Relaxed structures from a DFT study of Sb in place of one Cu atom 3.5 Å below the Al-terminated θ-CuAl2(001) surface

They can include metastable forms, forms that only their symmetry keeps from distorting, and reference structures, such as a clean host or a free molecule. Many lattices were held, and may come from another functional. Learned potentials proposed many of the starting structures, and made any amorphous part.

A slab (48 Al, 19 Cu and 1 Sb atoms), relaxed in rev-vdW-DF2 with the first 24 atoms held:
68
Lattice="8.5418 0 0 0 8.5418 0 0 0 25.7" pbc="T T F"
Al 2.135 0.783 5.5
Al 5.054 2.135 5.5
Al 7.758 2.135 5.5
Al 2.135 3.488 5.5
Al 6.406 5.054 5.5
Al 0.783 6.406 5.5
Al 3.488 6.406 5.5
Al 6.406 7.758 5.5
Cu 0 0 6.717
Cu 4.271 0 6.717
Cu 0 4.271 6.717
Cu 4.271 4.271 6.717
Al 6.406 0.783 7.934
Al 0.783 2.135 7.934
Al 3.488 2.135 7.934
Al 6.406 3.488 7.934
Al 2.135 5.054 7.934
Al 5.054 6.406 7.934
Al 7.758 6.406 7.934
Al 2.135 7.758 7.934
Cu 0 0 9.15
Cu 4.271 0 9.15
Cu 0 4.271 9.15
Cu 4.271 4.271 9.15
Al 2.128 0.791 10.353
Al 5.063 2.143 10.353
Al 7.785 2.14 10.372
Al 2.13 3.514 10.372
Al 6.412 5.028 10.372
Al 0.757 6.401 10.372
Al 3.479 6.398 10.353
Al 6.414 7.75 10.352
Cu 4.271 8.541 11.516
Cu 0 -0.001 11.564
Cu 0 4.27 11.601
Cu 4.271 4.27 11.565
Al 6.416 0.807 12.73
Al 3.463 2.143 12.73
Al 5.081 6.396 12.73
Al 2.127 7.732 12.729
Al 0.746 2.143 12.809
Al 6.415 3.524 12.81
Al 2.126 5.016 12.811
Al 7.797 6.396 12.81
Cu 4.271 8.54 13.869
Cu 4.271 4.27 14.009
Cu 0.001 8.54 14.009
Cu 0 4.268 14.11
Al 2.149 0.761 15.1
Al 5.033 2.121 15.099
Al 3.508 6.418 15.099
Al 6.393 7.778 15.099
Al 7.781 2.148 15.233
Al 2.121 3.509 15.234
Al 6.422 5.03 15.235
Al 0.759 6.388 15.235
Cu 4.271 8.54 16.31
Cu 4.272 4.268 16.517
Cu 0 8.538 16.518
Al 6.344 0.634 17.519
Al 0.971 2.099 17.499
Al 3.633 2.071 17.518
Al 6.373 3.296 17.498
Al 2.17 5.235 17.5
Al 7.568 6.437 17.5
Al 4.905 6.465 17.521
Al 2.198 7.897 17.517
Sb 8.54 4.267 18.998

A slab (48 Al, 19 Cu and 1 Sb atoms), relaxed in rev-vdW-DF2 with the first 24 atoms held:
68
Lattice="8.5418 0 0 0 8.5418 0 0 0 25.7" pbc="T T F"
Al 2.135 0.783 5.5
Al 5.054 2.135 5.5
Al 7.758 2.135 5.5
Al 2.135 3.488 5.5
Al 6.406 5.054 5.5
Al 0.783 6.406 5.5
Al 3.488 6.406 5.5
Al 6.406 7.758 5.5
Cu 0 0 6.717
Cu 4.271 0 6.717
Cu 0 4.271 6.717
Cu 4.271 4.271 6.717
Al 6.406 0.783 7.934
Al 0.783 2.135 7.934
Al 3.488 2.135 7.934
Al 6.406 3.488 7.934
Al 2.135 5.054 7.934
Al 5.054 6.406 7.934
Al 7.758 6.406 7.934
Al 2.135 7.758 7.934
Cu 0 0 9.15
Cu 4.271 0 9.15
Cu 0 4.271 9.15
Cu 4.271 4.271 9.15
Al 2.119 0.785 10.367
Al 5.039 2.139 10.354
Al 7.754 2.115 10.366
Al 2.136 3.497 10.352
Al 6.403 5.04 10.357
Al 0.785 6.419 10.369
Al 3.497 6.405 10.354
Al 6.424 7.754 10.368
Cu 4.268 4.275 11.581
Cu 8.537 4.261 11.558
Cu 4.271 8.541 11.556
Cu 0.001 8.538 11.658
Al 6.301 0.844 12.675
Al 0.846 2.235 12.677
Al 7.699 6.294 12.675
Al 2.24 7.691 12.672
Al 3.485 2.119 12.795
Al 6.422 3.478 12.801
Al 2.101 5.05 12.795
Al 5.062 6.439 12.801
Cu 4.269 4.284 13.969
Cu 4.269 0.018 14.054
Cu 8.522 4.241 14.057
Sb 8.535 0.008 14.414
Al 5.06 2.139 15.214
Al 2.113 3.511 15.219
Al 6.427 5.087 15.211
Al 3.485 6.454 15.215
Al 0.869 6.142 15.428
Al 2.38 0.906 15.48
Al 6.139 7.718 15.527
Al 7.676 2.378 15.588
Cu 4.267 4.312 16.385
Cu 4.226 0.021 16.798
Cu 8.529 4.319 16.795
Cu 8.481 0.121 17.227
Al 7.542 6.437 17.632
Al 2.096 7.557 17.617
Al 6.288 1.072 17.697
Al 1.059 2.243 17.676
Al 3.743 2.296 17.715
Al 6.279 3.807 17.73
Al 2.239 4.861 17.704
Al 4.8 6.329 17.721

A slab (48 Al, 19 Cu and 1 Sb atoms), relaxed in rev-vdW-DF2 with the first 24 atoms held:
68
Lattice="8.5418 0 0 0 8.5418 0 0 0 25.7" pbc="T T F"
Al 2.135 0.783 5.5
Al 5.054 2.135 5.5
Al 7.758 2.135 5.5
Al 2.135 3.488 5.5
Al 6.406 5.054 5.5
Al 0.783 6.406 5.5
Al 3.488 6.406 5.5
Al 6.406 7.758 5.5
Cu 0 0 6.717
Cu 4.271 0 6.717
Cu 0 4.271 6.717
Cu 4.271 4.271 6.717
Al 6.406 0.783 7.934
Al 0.783 2.135 7.934
Al 3.488 2.135 7.934
Al 6.406 3.488 7.934
Al 2.135 5.054 7.934
Al 5.054 6.406 7.934
Al 7.758 6.406 7.934
Al 2.135 7.758 7.934
Cu 0 0 9.15
Cu 4.271 0 9.15
Cu 0 4.271 9.15
Cu 4.271 4.271 9.15
Al 2.12 0.788 10.365
Al 5.04 2.138 10.355
Al 7.753 2.119 10.366
Al 2.14 3.502 10.354
Al 6.403 5.04 10.355
Al 0.79 6.423 10.365
Al 3.503 6.403 10.355
Al 6.421 7.754 10.365
Cu 4.271 0.001 11.558
Cu 0.001 4.272 11.556
Cu 4.272 4.27 11.582
Cu 0 0 11.652
Al 6.296 0.849 12.673
Al 0.853 2.247 12.668
Al 7.69 6.296 12.669
Al 2.248 7.692 12.672
Al 3.487 2.111 12.803
Al 6.433 3.484 12.801
Al 2.115 5.057 12.8
Al 5.055 6.431 12.801
Cu 4.274 4.269 13.974
Cu 4.269 0 14.062
Cu 0.006 4.273 14.055
Sb 0.005 0 14.38
Al 5.063 2.111 15.217
Al 2.12 3.475 15.213
Al 6.432 5.062 15.213
Al 3.491 6.425 15.219
Al 2.379 0.851 15.53
Al 7.686 2.382 15.497
Al 0.872 6.163 15.503
Al 6.167 7.684 15.503
Cu 4.279 4.267 16.392
Cu 4.283 -0.001 16.799
Cu 0.006 4.273 16.778
Cu 0.024 0 17.192
Al 7.529 6.37 17.649
Al 6.386 1.026 17.653
Al 1.026 2.184 17.658
Al 3.743 2.248 17.714
Al 6.305 3.736 17.708
Al 2.255 4.795 17.711
Al 4.824 6.289 17.707
Al 2.191 7.499 17.663
